Relaxed surfaces of SnBaTe2 (R-3m)

Miller indices refer to the conventional cell with roughly a = 4.7 Å, c = 23.1 Å. A slab's termination, or an adsorbate's site, needn't be the most stable one. Unless it was free, the lattice is the bulk crystal's, which may come from another functional.

A (10-14) slab (5 Ba, 5 Sn and 10 Te atoms), relaxed in r2SCAN+rVV10:
20
Lattice="4.7167 0 0 0 9.5182 0 0 0 29.4097" pbc="T T F"
Te 0 4.962 7.927
Ba 2.358 2.422 7.974
Sn 2.358 7.147 8.244
Te 0 9.463 8.172
Sn 0 0.065 11.204
Te 2.358 7.251 11.207
Ba 0 4.716 11.333
Te 2.358 2.185 11.404
Te 0 0.106 14.643
Sn 2.358 2.337 14.705
Ba 2.358 7.096 14.705
Te 0 4.569 14.767
Te 2.358 2.49 18.006
Ba 0 9.477 18.077
Sn 0 4.61 18.205
Te 2.358 6.941 18.203
Te 0 4.73 21.238
Sn 2.358 7.046 21.166
Ba 2.358 2.253 21.436
Te 0 9.23 21.483

A (10-17) slab (12 Ba, 12 Sn and 24 Te atoms), relaxed in r2SCAN+rVV10:
48
Lattice="9.4333 0 0 -2.3583 12.3197 0 0 0 31.329" pbc="T T F"
Sn 7.065 11.884 8.194
Te 4.84 10.043 8.425
Te -0.116 10.064 8.41
Ba 2.355 7.804 9.136
Ba 7.096 7.635 9.182
Te 0.103 5.417 10.044
Te 4.647 5.398 10.072
Sn 6.851 3.197 10.702
Sn 2.429 3.385 10.743
Te -0.034 0.935 10.924
Te 4.715 1.097 11.116
Ba 0.024 10.935 11.703
Ba 4.683 10.919 11.721
Te 2.358 8.473 12.522
Te 7.075 8.484 12.538
Sn 0.007 6.373 12.904
Sn 4.712 6.441 13.039
Te 7.072 4.087 13.511
Te 2.356 4.134 13.626
Ba 0.004 1.666 14.316
Ba 4.713 1.698 14.445
Te -0.014 11.607 15.099
Te 4.73 11.624 15.132
Sn 2.32 9.475 15.673
Sn 7.113 9.486 15.656
Te 4.704 7.337 16.197
Te 0.014 7.354 16.231
Ba 7.079 4.943 16.884
Ba 2.354 4.975 17.013
Te 0.003 2.507 17.703
Te 4.72 2.554 17.818
Sn 7.08 0.2 18.29
Sn 2.352 0.268 18.425
Te 2.358 10.477 18.791
Te 7.075 10.488 18.807
Ba -0.024 8.025 19.626
Ba 4.75 8.042 19.608
Te 7.077 5.544 20.213
Te 2.392 5.707 20.405
Sn -0.071 3.256 20.586
Sn 4.941 3.444 20.627
Te 2.256 1.224 21.285
Te 7.145 1.243 21.257
Ba 2.337 11.325 22.147
Ba 7.078 11.157 22.193
Te 0.116 8.897 22.919
Te 4.594 8.918 22.904
Sn 2.369 7.077 23.135

A (10-11) slab (8 Ba, 8 Sn and 16 Te atoms), relaxed in r2SCAN+rVV10:
32
Lattice="8.2674 0 0 2.6909 9.0414 0 0 0 31.8959" pbc="T T F"
Sn 3.006 8.999 8.357
Te 2.575 1.639 9.034
Te 3.903 6.319 8.995
Ba 5.441 3.363 9.742
Ba 6.808 7.791 9.934
Te 7.028 0.442 10.836
Te 8.338 4.861 10.868
Sn 1.392 2.199 11.868
Sn 2.689 6.459 11.883
Te 3.942 3.766 12.786
Te 5.256 8.269 12.956
Ba 5.482 0.844 13.925
Ba 6.841 5.335 13.929
Te 9.727 6.953 14.92
Te 8.384 2.423 14.958
Sn 4.081 8.62 15.825
Sn 2.647 4.141 16.071
Te 3.919 1.297 16.938
Te 5.268 5.808 16.976
Ba 6.821 2.876 17.971
Ba 8.154 7.426 17.967
Te 1.471 4.493 18.94
Te 2.785 8.996 19.11
Sn 2.644 1.521 20.028
Sn 4.039 6.302 20.012
Te 6.657 7.901 21.028
Te 5.276 3.278 21.06
Ba 8.187 4.97 21.962
Ba 6.863 0.356 22.154
Te 1.461 2.081 22.862
Te 2.825 6.442 22.901
Sn 3.722 3.762 23.539

A (21-34) slab (7 Ba, 7 Sn and 14 Te atoms), relaxed in r2SCAN+rVV10:
28
Lattice="8.2674 0 0 2.6909 12.1855 0 0 0 24.8507" pbc="T T F"
Ba 4.13 1.83 7.916
Te 8.378 10.983 7.975
Te 2.61 4.894 8.075
Sn 9.755 7.887 8.345
Te 6.995 2.923 9.334
Ba 5.497 6.041 9.408
Te 3.87 9.044 9.506
Sn 10.556 12.14 9.551
Sn 1.434 4.073 10.704
Ba 6.732 10.41 10.849
Te 2.637 1.343 10.855
Te 8.374 7.354 10.903
Ba 5.479 2.441 12.425
Sn 2.691 8.534 12.425
Te 9.67 11.507 12.377
Te 3.979 5.561 12.474
Te 5.275 9.714 13.947
Te 8.321 3.539 13.995
Ba 6.917 6.658 14.002
Sn 1.257 0.81 14.146
Sn 3.093 4.929 15.3
Te 9.779 8.024 15.345
Ba 8.152 11.027 15.443
Te 3.963 1.96 15.517
Sn 3.895 9.182 16.506
Te 2.772 12.175 16.776
Ba 6.829 3.053 16.934
Te 5.271 6.086 16.876

A (1 1 -2 12) slab (7 Ba, 7 Sn and 14 Te atoms), relaxed in r2SCAN+rVV10:
28
Lattice="8.1695 0 0 2.7232 12.2442 0 0 0 25.1036" pbc="T T F"
Ba 4.299 2.115 8.048
Te 8.238 11.187 8.02
Te 2.694 5.076 8.21
Sn 9.455 8.446 8.359
Te 3.913 9.275 9.366
Sn 5.132 6.129 9.562
Ba 8.125 0.223 9.712
Te 6.861 3.404 9.696
Sn 1.434 4.438 10.794
Te 8.193 7.525 10.877
Te 2.813 1.619 10.998
Ba 6.684 10.6 10.996
Te 4.217 5.671 12.353
Sn 5.446 2.685 12.552
Ba 2.723 8.807 12.552
Te 9.399 11.944 12.75
Te 8.08 3.752 14.106
Ba 6.931 7.015 14.108
Te 5.423 10.09 14.226
Sn 1.289 0.933 14.31
Te 4.032 1.967 15.408
Ba 2.767 5.147 15.392
Sn 8.484 11.486 15.542
Te 9.703 8.34 15.738
Sn 4.161 9.169 16.744
Te 8.199 0.295 16.893
Ba 6.593 3.256 17.055
Te 5.378 6.428 17.083

A (0001) slab (4 Ba, 4 Sn and 8 Te atoms), relaxed in r2SCAN+rVV10:
16
Lattice="4.7167 0 0 0 8.1695 0 0 0 31.412" pbc="T T F"
Sn 0 0.242 8.334
Te 2.358 6.951 9.599
Te 0 2.658 9.773
Ba 0 5.444 11.725
Ba 2.358 1.372 11.879
Te 2.358 4.183 13.896
Te 0 8.071 13.967
Sn 2.358 6.759 15.637
Sn 0 2.772 15.775
Te 2.358 1.46 17.445
Te 0 5.348 17.516
Ba 0 8.159 19.533
Ba 2.358 4.087 19.687
Te 2.358 6.873 21.639
Te 0 2.58 21.813
Sn 2.358 1.119 23.078

A (2 1 -3 10) slab (8 Ba, 8 Sn and 16 Te atoms), relaxed in r2SCAN+rVV10:
32
Lattice="9.5182 0 0 -2.3373 12.2583 0 0 0 26.3137" pbc="T T F"
Te 4.664 0.944 8.051
Sn 6.574 2.958 8.733
Ba 2.224 3.047 8.796
Te 4.766 5.269 9.095
Te -0.029 5.481 9.495
Ba 2.462 7.73 9.769
Sn 7.42 7.582 10.26
Te 4.975 9.909 10.583
Te -0.108 9.816 10.657
Ba 2.412 12.168 11.236
Sn 7.144 11.805 11.27
Te 7.234 2.281 11.629
Te 2.262 2.245 12.121
Sn -0.022 4.534 12.402
Ba 4.791 4.559 12.446
Te 2.181 6.798 13.138
Te 7.337 6.813 13.176
Sn 0.022 9.077 13.912
Ba 4.727 9.052 13.868
Te 7.256 11.366 14.193
Te 2.284 11.33 14.684
Sn 2.374 1.807 15.044
Ba 7.106 1.444 15.078
Te 4.543 3.702 15.731
Te 0.108 3.795 15.657
Sn 2.098 6.029 16.053
Ba 7.056 5.881 16.545
Te 0.029 8.131 16.819
Te 4.752 8.342 17.219
Ba 7.294 10.565 17.518
Sn 2.944 10.653 17.581
Te 7.191 0.409 18.263

A (11-23) slab (14 Ba, 14 Sn and 28 Te atoms), relaxed in r2SCAN+rVV10:
56
Lattice="8.2674 0 0 2.6909 16.1159 0 0 0 31.6028" pbc="T T F"
Sn 2.714 15.785 8.293
Te 2.636 5.109 8.406
Te 3.862 13.101 8.508
Ba 4.227 2.225 8.966
Ba 5.558 10.164 9.043
Te 8.451 15.31 9.644
Te 7.129 7.287 9.669
Sn 8.603 4.602 10.023
Sn 9.912 12.152 10.39
Te 1.355 1.095 10.479
Te 2.689 9.366 10.603
Ba 4.184 6.254 11.167
Ba 5.581 14.233 11.229
Te 5.586 3.134 11.922
Te 6.996 11.168 11.934
Sn 8.188 8.304 12.243
Sn 6.743 0.334 12.415
Te 1.251 5.327 12.82
Te 2.64 13.359 12.903
Ba 2.68 2.256 13.46
Ba 4.105 10.301 13.57
Te 7.062 15.406 14.142
Te 5.728 7.303 14.166
Sn 6.817 4.389 14.642
Sn 8.243 12.298 14.758
Te 8.109 1.376 15.23
Te 9.518 9.485 15.345
Ba 2.788 6.437 15.801
Ba 4.134 14.495 15.801
Te 4.326 3.389 16.258
Te 5.735 11.497 16.373
Sn 5.601 0.575 16.845
Sn 7.027 8.484 16.961
Te 8.116 5.57 17.437
Te 9.473 13.583 17.461
Ba 1.472 2.572 18.033
Ba 2.896 10.617 18.143
Te 5.627 15.63 18.7
Te 4.325 7.546 18.783
Sn 7.101 12.54 19.188
Sn 5.656 4.569 19.359
Te 6.848 1.705 19.669
Te 8.258 9.739 19.681
Ba 1.393 6.619 20.436
Ba 2.686 14.756 20.374
Te 2.888 3.507 21
Te 4.221 11.778 21.124
Sn 3.931 0.721 21.213
Sn 5.241 8.271 21.58
Te 6.715 5.586 21.934
Te 8.084 13.679 21.959
Ba 8.286 2.709 22.56
Ba 9.617 10.648 22.636
Te 4.405 15.888 23.095
Te 2.941 7.764 23.197
Sn 5.553 13.204 23.31

A (11-26) slab (7 Ba, 7 Sn and 14 Te atoms), relaxed in r2SCAN+rVV10:
28
Lattice="8.1695 0 0 2.7232 9.1203 0 0 0 30.119" pbc="T T F"
Te 5.583 5.863 7.965
Ba 8.186 7.607 8.995
Sn 6.689 3.512 9.162
Te 9.356 4.547 9.938
Te 8.116 0.222 10.223
Ba 4.066 6.323 10.924
Sn 2.341 1.746 11.109
Te 5.476 3.352 11.941
Te 6.807 8.185 12.096
Sn 6.76 0.466 12.945
Ba 8.164 5.181 13.065
Te 1.384 2.092 13.887
Te 2.769 6.961 14.101
Ba 4.085 3.923 15.06
Sn 5.446 8.484 15.06
Te 5.4 0.886 16.018
Te 6.785 5.755 16.232
Ba 8.175 2.666 17.054
Sn 9.579 7.381 17.174
Te 4.085 8.782 18.023
Te 2.694 4.495 18.178
Sn 5.829 6.101 19.01
Ba 4.104 1.524 19.195
Te 8.223 7.625 19.896
Te 6.983 3.3 20.181
Sn 1.48 4.335 20.957
Ba 8.153 0.24 21.124
Te 2.586 1.984 22.154

A (11-29) slab (14 Ba, 14 Sn and 28 Te atoms), relaxed in r2SCAN+rVV10:
56
Lattice="10.6228 0 0 2.0943 16.2042 0 0 0 28.0318" pbc="T T F"
Ba 10.696 14.759 7.896
Te 7.511 13.999 8.232
Te 6.329 6.056 8.271
Sn 3.707 5.181 8.969
Sn 4.693 13.117 9.076
Te 10.79 4.224 9.406
Te 11.863 12.141 9.391
Ba 7.571 3.256 9.565
Ba 8.616 11.097 9.624
Te 4.234 2.397 9.963
Te 5.269 10.418 10.045
Sn 1.18 1.747 10.534
Te 8.776 0.172 10.737
Sn 2.221 9.443 10.777
Ba 6.554 7.41 11.312
Te 9.859 8.35 11.252
Ba 7.583 15.558 11.292
Te 4.346 14.516 11.619
Te 3.267 6.494 11.68
Sn 11.649 13.618 12.034
Sn 10.633 5.41 12.11
Te 7.726 4.463 12.727
Te 8.819 12.589 12.686
Ba 4.414 3.603 13.141
Ba 5.537 11.721 13.203
Te 1.094 2.578 13.425
Te 2.21 10.681 13.45
Sn 9.745 9.622 13.964
Sn 8.662 1.728 14.068
Te 5.574 0.669 14.582
Te 6.691 8.772 14.607
Ba 4.341 15.834 14.829
Ba 3.371 7.747 14.891
Te 10.681 6.888 15.304
Te 11.682 14.966 15.346
Sn 7.774 5.94 15.922
Sn 8.853 13.937 15.998
Te 4.517 4.856 16.352
Te 5.533 13.038 16.412
Ba 1.231 3.94 16.719
Ba 2.295 11.997 16.74
Te 8.548 3 16.78
Sn 5.563 1.907 17.254
Te 9.631 11.178 17.295
Sn 6.604 9.603 17.498
Te 2.515 0.932 17.987
Te 3.55 8.953 18.069
Ba 9.791 0.253 18.408
Ba 10.836 8.094 18.466
Te 7.617 7.126 18.626
Te 8.638 15.413 18.641
Sn 5.186 14.438 18.956
Sn 4.077 6.169 19.063
Te 1.455 5.294 19.76
Te 2.367 13.555 19.8
Ba 9.805 12.796 20.135

A (11-26) slab (14 Ba, 14 Sn and 28 Te atoms), relaxed in r2SCAN+rVV10:
56
Lattice="9.5182 0 0 -4.6746 15.656 0 0 0 29.9293" pbc="T T F"
Ba 2.534 7.582 7.927
Sn 4.718 15.394 8.347
Te 0.098 5.564 8.762
Te -2.617 13.516 8.84
Te 5.006 5.808 8.998
Te 2.576 13.628 9.135
Ba 2.59 3.531 9.946
Sn 7.288 3.883 9.942
Ba 0.019 11.541 9.851
Sn 4.876 11.636 10.183
Te 2.54 9.302 10.735
Te -0.05 1.386 10.817
Te -2.436 9.385 10.865
Te 5.013 1.456 11.096
Sn 4.871 7.325 11.636
Ba 0.073 7.164 11.816
Ba -2.198 14.961 11.9
Sn 2.348 14.911 11.956
Te 7.112 4.957 12.691
Te 0.294 12.824 12.934
Te 4.78 12.775 12.922
Te 2.61 5.04 13.026
Sn 4.799 2.718 13.823
Ba 0.073 2.852 13.928
Ba -2.206 10.696 14.025
Sn 2.461 10.681 14.139
Te 7.071 0.684 14.929
Te 4.711 8.581 14.921
Te 2.617 0.787 15.001
Te 0.302 8.546 15.008
Sn 2.552 6.447 15.79
Ba 7.219 6.431 15.904
Ba 4.94 14.275 16.002
Sn 0.213 14.41 16.107
Te 2.403 12.088 16.903
Te 4.719 4.303 16.996
Te 0.232 4.352 17.007
Te -2.099 12.17 17.238
Sn 2.665 2.217 17.973
Ba 7.211 2.167 18.03
Ba 4.94 9.963 18.113
Sn 0.142 9.803 18.294
Te 4.674 0.016 18.834
Te 0.219 0.085 19.112
Te -2.07 7.742 19.064
Te 2.473 7.826 19.194
Sn 0.137 5.491 19.746
Sn -2.275 13.245 19.987
Ba 2.423 13.596 19.983
Ba 4.994 5.587 20.078
Te 2.436 3.499 20.794
Te 0.007 11.319 20.932
Te 7.629 3.612 21.089
Te 4.915 11.564 21.167
Sn 0.295 1.734 21.583
Ba 2.478 9.545 22.002
